Relaxed structures from a DFT study of RhCl(PF3)2 adsorbed on Rh(111) precovered with 5.1 H per nm²

They can include metastable forms and reference structures, such as a clean host or a free molecule. Learned potentials proposed many of the starting structures, and made any amorphous part.

A slab (ClF6H8P2Rh101), relaxed in rev-vdW-DF2 with the first 50 atoms held:
118
Lattice="13.4753 0 0 -6.7377 11.67 0 0 0 25" pbc="T T F"
Rh 0 1.556 6
Rh 2.695 1.556 6
Rh 5.39 1.556 6
Rh 8.085 1.556 6
Rh 10.78 1.556 6
Rh -1.347 3.89 6
Rh 1.348 3.89 6
Rh 4.043 3.89 6
Rh 6.738 3.89 6
Rh 9.433 3.89 6
Rh -2.695 6.224 6
Rh 0 6.224 6
Rh 2.695 6.224 6
Rh 5.39 6.224 6
Rh 8.085 6.224 6
Rh -4.043 8.558 6
Rh -1.347 8.558 6
Rh 1.348 8.558 6
Rh 4.043 8.558 6
Rh 6.738 8.558 6
Rh -5.39 10.892 6
Rh -2.695 10.892 6
Rh 0 10.892 6
Rh 2.695 10.892 6
Rh 5.39 10.892 6
Rh 1.348 0.778 8.2
Rh 4.043 0.778 8.2
Rh 6.738 0.778 8.2
Rh 9.433 0.778 8.2
Rh 12.128 0.778 8.2
Rh 0 3.112 8.2
Rh 2.695 3.112 8.2
Rh 5.39 3.112 8.2
Rh 8.085 3.112 8.2
Rh 10.78 3.112 8.2
Rh -1.347 5.446 8.2
Rh 1.348 5.446 8.2
Rh 4.043 5.446 8.2
Rh 6.738 5.446 8.2
Rh 9.433 5.446 8.2
Rh -2.695 7.78 8.2
Rh 0 7.78 8.2
Rh 2.695 7.78 8.2
Rh 5.39 7.78 8.2
Rh 8.085 7.78 8.2
Rh -4.043 10.114 8.2
Rh -1.347 10.114 8.2
Rh 1.348 10.114 8.2
Rh 4.043 10.114 8.2
Rh 6.738 10.114 8.2
Rh 5.401 4.672 10.34
Rh 0.001 0.007 10.363
Rh 2.694 0.009 10.355
Rh 5.39 0.019 10.39
Rh 8.083 0.004 10.363
Rh 10.776 0.004 10.362
Rh 4.047 2.34 10.36
Rh 6.732 2.332 10.381
Rh 9.429 2.335 10.372
Rh 12.123 2.336 10.362
Rh 1.344 2.352 10.373
Rh -2.692 4.67 10.361
Rh 0.012 4.658 10.384
Rh 2.692 4.667 10.378
Rh 8.084 4.665 10.362
Rh -4.044 7.003 10.364
Rh -1.347 7.001 10.37
Rh 1.344 7.001 10.363
Rh 4.039 7.001 10.358
Rh 6.737 7.004 10.363
Rh -5.388 9.336 10.364
Rh -2.698 9.343 10.363
Rh -0.005 9.342 10.361
Rh 2.693 9.337 10.356
Rh 5.391 9.339 10.362
Rh 2.664 1.524 12.497
Rh -0.015 1.557 12.532
Rh -1.343 3.898 12.544
Rh 4.036 3.915 12.531
Rh 6.701 3.92 12.54
Rh -2.699 6.209 12.546
Rh -0.01 6.237 12.522
Rh 5.374 6.213 12.522
Rh 1.33 8.579 12.549
Rh 4.053 8.569 12.545
Rh -5.375 10.908 12.54
Rh -2.737 10.91 12.543
Rh 0.013 10.899 12.548
Rh 2.694 10.87 12.543
Rh 5.372 10.903 12.545
Rh 8.051 1.538 12.576
Rh 10.809 1.539 12.583
Rh 5.379 1.571 12.626
Rh 9.427 3.94 12.58
Rh 2.704 6.229 12.554
Rh 8.067 6.206 12.553
Rh 6.701 8.541 12.576
Rh -4.051 8.572 12.585
Rh -1.329 8.553 12.569
Rh 1.338 3.907 12.794
H 9.435 0.742 13.54
H 8.079 3.138 13.521
H 10.795 3.123 13.544
H -2.672 7.772 13.546
H 2.691 7.795 13.539
H 8.063 7.767 13.546
H -1.342 10.116 13.527
H 6.72 10.118 13.529
Rh 2.955 2.78 14.672
P 1.227 4.459 14.947
Cl 5.17 1.909 14.97
F 0.316 5.828 14.978
F 0.498 0.896 15.732
P 1.995 1.323 15.981
F 0.247 3.739 15.969
F 2.277 5.127 15.958
F -4.106 11.552 16.027
F 1.897 1.578 17.535

A slab (ClF6H8P2Rh101), relaxed in rev-vdW-DF2 with the first 50 atoms held:
118
Lattice="13.4753 0 0 -6.7377 11.67 0 0 0 25" pbc="T T F"
Rh 0 1.556 6
Rh 2.695 1.556 6
Rh 5.39 1.556 6
Rh 8.085 1.556 6
Rh 10.78 1.556 6
Rh -1.347 3.89 6
Rh 1.348 3.89 6
Rh 4.043 3.89 6
Rh 6.738 3.89 6
Rh 9.433 3.89 6
Rh -2.695 6.224 6
Rh 0 6.224 6
Rh 2.695 6.224 6
Rh 5.39 6.224 6
Rh 8.085 6.224 6
Rh -4.043 8.558 6
Rh -1.347 8.558 6
Rh 1.348 8.558 6
Rh 4.043 8.558 6
Rh 6.738 8.558 6
Rh -5.39 10.892 6
Rh -2.695 10.892 6
Rh 0 10.892 6
Rh 2.695 10.892 6
Rh 5.39 10.892 6
Rh 1.348 0.778 8.2
Rh 4.043 0.778 8.2
Rh 6.738 0.778 8.2
Rh 9.433 0.778 8.2
Rh 12.128 0.778 8.2
Rh 0 3.112 8.2
Rh 2.695 3.112 8.2
Rh 5.39 3.112 8.2
Rh 8.085 3.112 8.2
Rh 10.78 3.112 8.2
Rh -1.347 5.446 8.2
Rh 1.348 5.446 8.2
Rh 4.043 5.446 8.2
Rh 6.738 5.446 8.2
Rh 9.433 5.446 8.2
Rh -2.695 7.78 8.2
Rh 0 7.78 8.2
Rh 2.695 7.78 8.2
Rh 5.39 7.78 8.2
Rh 8.085 7.78 8.2
Rh -4.043 10.114 8.2
Rh -1.347 10.114 8.2
Rh 1.348 10.114 8.2
Rh 4.043 10.114 8.2
Rh 6.738 10.114 8.2
Rh 2.699 4.661 10.35
Rh 5.399 9.332 10.348
Rh 0.004 0.001 10.363
Rh 2.699 -0.001 10.368
Rh -1.344 2.337 10.363
Rh 1.351 2.334 10.369
Rh 4.043 2.333 10.366
Rh 6.735 2.336 10.362
Rh 9.432 2.337 10.353
Rh -2.694 4.671 10.363
Rh 0.003 4.672 10.369
Rh 5.386 4.676 10.377
Rh 8.081 4.672 10.365
Rh -1.345 7.003 10.363
Rh 1.348 7.011 10.373
Rh 4.042 7.001 10.353
Rh 6.728 6.999 10.382
Rh 9.429 7.003 10.364
Rh -2.689 9.338 10.363
Rh 0.014 9.329 10.392
Rh 2.687 9.329 10.372
Rh 8.084 9.335 10.362
Rh -1.344 11.667 10.374
Rh 1.344 11.668 10.363
Rh 4.041 11.666 10.359
Rh 8.112 1.581 12.546
Rh 10.766 1.551 12.523
Rh 4.026 3.888 12.527
Rh 9.429 3.878 12.526
Rh 2.667 6.192 12.519
Rh -1.361 8.536 12.546
Rh -4.031 8.57 12.547
Rh 4.06 8.594 12.516
Rh 2.71 10.904 12.527
Rh 5.375 10.89 12.526
Rh -0.032 1.539 12.573
Rh 2.697 1.573 12.578
Rh 5.397 1.599 12.577
Rh -1.379 3.876 12.577
Rh 1.374 3.909 12.553
Rh 6.733 3.885 12.551
Rh -2.721 6.231 12.55
Rh 0.009 6.243 12.554
Rh 5.345 6.238 12.632
Rh 8.099 6.207 12.579
Rh 1.359 8.559 12.621
Rh 6.717 8.592 12.551
Rh -5.407 10.868 12.554
Rh -2.723 10.867 12.583
Rh 0.034 10.888 12.58
H 1.329 0.76 13.539
H 4.039 0.8 13.548
H 6.783 0.808 13.542
H -0.017 3.102 13.534
H -1.368 5.456 13.537
H 8.101 7.793 13.527
H -1.352 10.083 13.54
H 6.721 5.446 13.562
Rh 3.81 7.134 14.64
Cl 1.686 8.409 14.945
F 4.183 3.997 15.557
F 5.421 9.766 15.779
P 3.445 5.364 15.871
F 1.975 4.798 15.985
P 5.185 8.214 15.962
F 6.694 7.765 16.061
F 3.777 5.412 17.414
F 4.869 8.236 17.508

A slab (ClF6H8P2Rh101), relaxed in rev-vdW-DF2 with the first 50 atoms held:
118
Lattice="13.4753 0 0 -6.7377 11.67 0 0 0 25" pbc="T T F"
Rh 0 1.556 6
Rh 2.695 1.556 6
Rh 5.39 1.556 6
Rh 8.085 1.556 6
Rh 10.78 1.556 6
Rh -1.347 3.89 6
Rh 1.348 3.89 6
Rh 4.043 3.89 6
Rh 6.738 3.89 6
Rh 9.433 3.89 6
Rh -2.695 6.224 6
Rh 0 6.224 6
Rh 2.695 6.224 6
Rh 5.39 6.224 6
Rh 8.085 6.224 6
Rh -4.043 8.558 6
Rh -1.347 8.558 6
Rh 1.348 8.558 6
Rh 4.043 8.558 6
Rh 6.738 8.558 6
Rh -5.39 10.892 6
Rh -2.695 10.892 6
Rh 0 10.892 6
Rh 2.695 10.892 6
Rh 5.39 10.892 6
Rh 1.348 0.778 8.2
Rh 4.043 0.778 8.2
Rh 6.738 0.778 8.2
Rh 9.433 0.778 8.2
Rh 12.128 0.778 8.2
Rh 0 3.112 8.2
Rh 2.695 3.112 8.2
Rh 5.39 3.112 8.2
Rh 8.085 3.112 8.2
Rh 10.78 3.112 8.2
Rh -1.347 5.446 8.2
Rh 1.348 5.446 8.2
Rh 4.043 5.446 8.2
Rh 6.738 5.446 8.2
Rh 9.433 5.446 8.2
Rh -2.695 7.78 8.2
Rh 0 7.78 8.2
Rh 2.695 7.78 8.2
Rh 5.39 7.78 8.2
Rh 8.085 7.78 8.2
Rh -4.043 10.114 8.2
Rh -1.347 10.114 8.2
Rh 1.348 10.114 8.2
Rh 4.043 10.114 8.2
Rh 6.738 10.114 8.2
Rh 0 -0.001 10.352
Rh 8.082 0 10.365
Rh -1.348 2.336 10.362
Rh 1.349 2.334 10.361
Rh 4.046 2.334 10.365
Rh 6.736 2.333 10.372
Rh 9.429 2.335 10.361
Rh -2.695 4.669 10.362
Rh 0.002 4.673 10.368
Rh 2.699 4.663 10.352
Rh 5.388 4.674 10.37
Rh 8.083 4.669 10.366
Rh -1.345 7.002 10.363
Rh 1.347 7.013 10.366
Rh 4.041 7.005 10.353
Rh 6.728 7.002 10.377
Rh 9.43 7.001 10.364
Rh -2.689 9.337 10.364
Rh 0.016 9.328 10.396
Rh 2.688 9.331 10.38
Rh 5.393 9.335 10.358
Rh 8.084 9.333 10.363
Rh -4.036 11.668 10.361
Rh -1.341 11.665 10.375
Rh 4.04 11.667 10.364
Rh -0.003 1.527 12.544
Rh 2.673 1.562 12.545
Rh 10.779 1.561 12.532
Rh 1.377 3.89 12.549
Rh 4.043 3.89 12.526
Rh 9.447 3.902 12.548
Rh -2.719 6.234 12.549
Rh 2.665 6.189 12.507
Rh -1.363 8.536 12.547
Rh -5.403 10.897 12.526
Rh 5.416 10.915 12.544
Rh 5.379 1.589 12.583
Rh 8.111 1.553 12.578
Rh -1.372 3.871 12.58
Rh 6.709 3.925 12.556
Rh 0.014 6.239 12.554
Rh 5.385 6.219 12.588
Rh 8.077 6.208 12.556
Rh 1.348 8.544 12.629
Rh -4.03 8.567 12.552
Rh 4.06 8.554 12.552
Rh 6.73 8.573 12.551
Rh -2.738 10.872 12.583
Rh 0.029 10.88 12.578
Rh 2.693 10.916 12.552
H 4.007 0.795 13.547
H 6.767 0.784 13.548
H 0.013 3.086 13.53
H 8.096 3.135 13.535
H -1.368 5.45 13.535
H 8.095 7.782 13.535
H -1.359 10.081 13.537
H 4.069 10.118 13.525
Rh 3.872 6.991 14.643
Cl 1.713 8.248 14.94
F 4.236 3.859 15.586
F 6.063 9.244 15.686
P 3.469 5.218 15.85
F 2.001 4.643 15.903
P 5.334 7.878 16.007
F 6.613 7.029 16.374
F 3.728 5.286 17.407
F 4.877 8.228 17.476

A slab (ClF6H8P2Rh101), relaxed in rev-vdW-DF2 with the first 50 atoms held:
118
Lattice="13.4753 0 0 -6.7377 11.67 0 0 0 25" pbc="T T F"
Rh 0 1.556 6
Rh 2.695 1.556 6
Rh 5.39 1.556 6
Rh 8.085 1.556 6
Rh 10.78 1.556 6
Rh -1.347 3.89 6
Rh 1.348 3.89 6
Rh 4.043 3.89 6
Rh 6.738 3.89 6
Rh 9.433 3.89 6
Rh -2.695 6.224 6
Rh 0 6.224 6
Rh 2.695 6.224 6
Rh 5.39 6.224 6
Rh 8.085 6.224 6
Rh -4.043 8.558 6
Rh -1.347 8.558 6
Rh 1.348 8.558 6
Rh 4.043 8.558 6
Rh 6.738 8.558 6
Rh -5.39 10.892 6
Rh -2.695 10.892 6
Rh 0 10.892 6
Rh 2.695 10.892 6
Rh 5.39 10.892 6
Rh 1.348 0.778 8.2
Rh 4.043 0.778 8.2
Rh 6.738 0.778 8.2
Rh 9.433 0.778 8.2
Rh 12.128 0.778 8.2
Rh 0 3.112 8.2
Rh 2.695 3.112 8.2
Rh 5.39 3.112 8.2
Rh 8.085 3.112 8.2
Rh 10.78 3.112 8.2
Rh -1.347 5.446 8.2
Rh 1.348 5.446 8.2
Rh 4.043 5.446 8.2
Rh 6.738 5.446 8.2
Rh 9.433 5.446 8.2
Rh -2.695 7.78 8.2
Rh 0 7.78 8.2
Rh 2.695 7.78 8.2
Rh 5.39 7.78 8.2
Rh 8.085 7.78 8.2
Rh -4.043 10.114 8.2
Rh -1.347 10.114 8.2
Rh 1.348 10.114 8.2
Rh 4.043 10.114 8.2
Rh 6.738 10.114 8.2
Rh 0 0.007 10.362
Rh 2.693 0.01 10.354
Rh 5.391 0.02 10.389
Rh 8.083 0.004 10.364
Rh 10.777 0.004 10.363
Rh 4.045 2.343 10.363
Rh 6.731 2.332 10.383
Rh 9.428 2.334 10.372
Rh 12.123 2.336 10.361
Rh 1.345 2.352 10.373
Rh -2.693 4.667 10.363
Rh 0.013 4.658 10.385
Rh 2.693 4.668 10.386
Rh 5.398 4.674 10.35
Rh 8.082 4.664 10.362
Rh -1.343 6.999 10.361
Rh 1.35 6.999 10.364
Rh 4.041 7.001 10.364
Rh 6.736 7.004 10.359
Rh 9.43 7.003 10.358
Rh -5.392 9.338 10.361
Rh -2.698 9.345 10.354
Rh -0.002 9.342 10.359
Rh 2.694 9.337 10.357
Rh 5.39 9.337 10.363
Rh 2.666 1.522 12.493
Rh -0.015 1.557 12.532
Rh -1.349 3.901 12.544
Rh 6.716 3.915 12.54
Rh -2.699 6.243 12.522
Rh -0.024 6.245 12.52
Rh 5.407 6.232 12.543
Rh 8.086 6.215 12.548
Rh -1.357 8.536 12.542
Rh 1.325 8.584 12.546
Rh 4.052 8.584 12.549
Rh -5.376 10.906 12.539
Rh -2.738 10.893 12.539
Rh 2.692 10.873 12.543
Rh 5.374 10.904 12.547
Rh 8.051 1.537 12.577
Rh 10.809 1.541 12.582
Rh 5.381 1.564 12.624
Rh 4.034 3.881 12.556
Rh 9.432 3.942 12.581
Rh 2.679 6.243 12.585
Rh 6.705 8.544 12.578
Rh -4.023 8.562 12.553
Rh 0.01 10.893 12.55
Rh 1.316 3.9 12.801
H 9.434 0.742 13.54
H 8.085 3.141 13.525
H 10.795 3.126 13.546
H 4.059 5.435 13.536
H 2.668 7.81 13.547
H 8.092 7.766 13.537
H -1.358 10.095 13.519
H 6.728 10.12 13.531
Rh 2.919 2.746 14.688
Cl 5.138 1.884 14.97
P 1.169 4.422 14.957
F 0.261 5.788 14.998
F 0.468 0.844 15.72
P 1.96 1.282 15.981
F 0.186 3.687 15.964
F 2.216 5.077 15.98
F -4.129 11.517 16.02
F 1.85 1.524 17.535
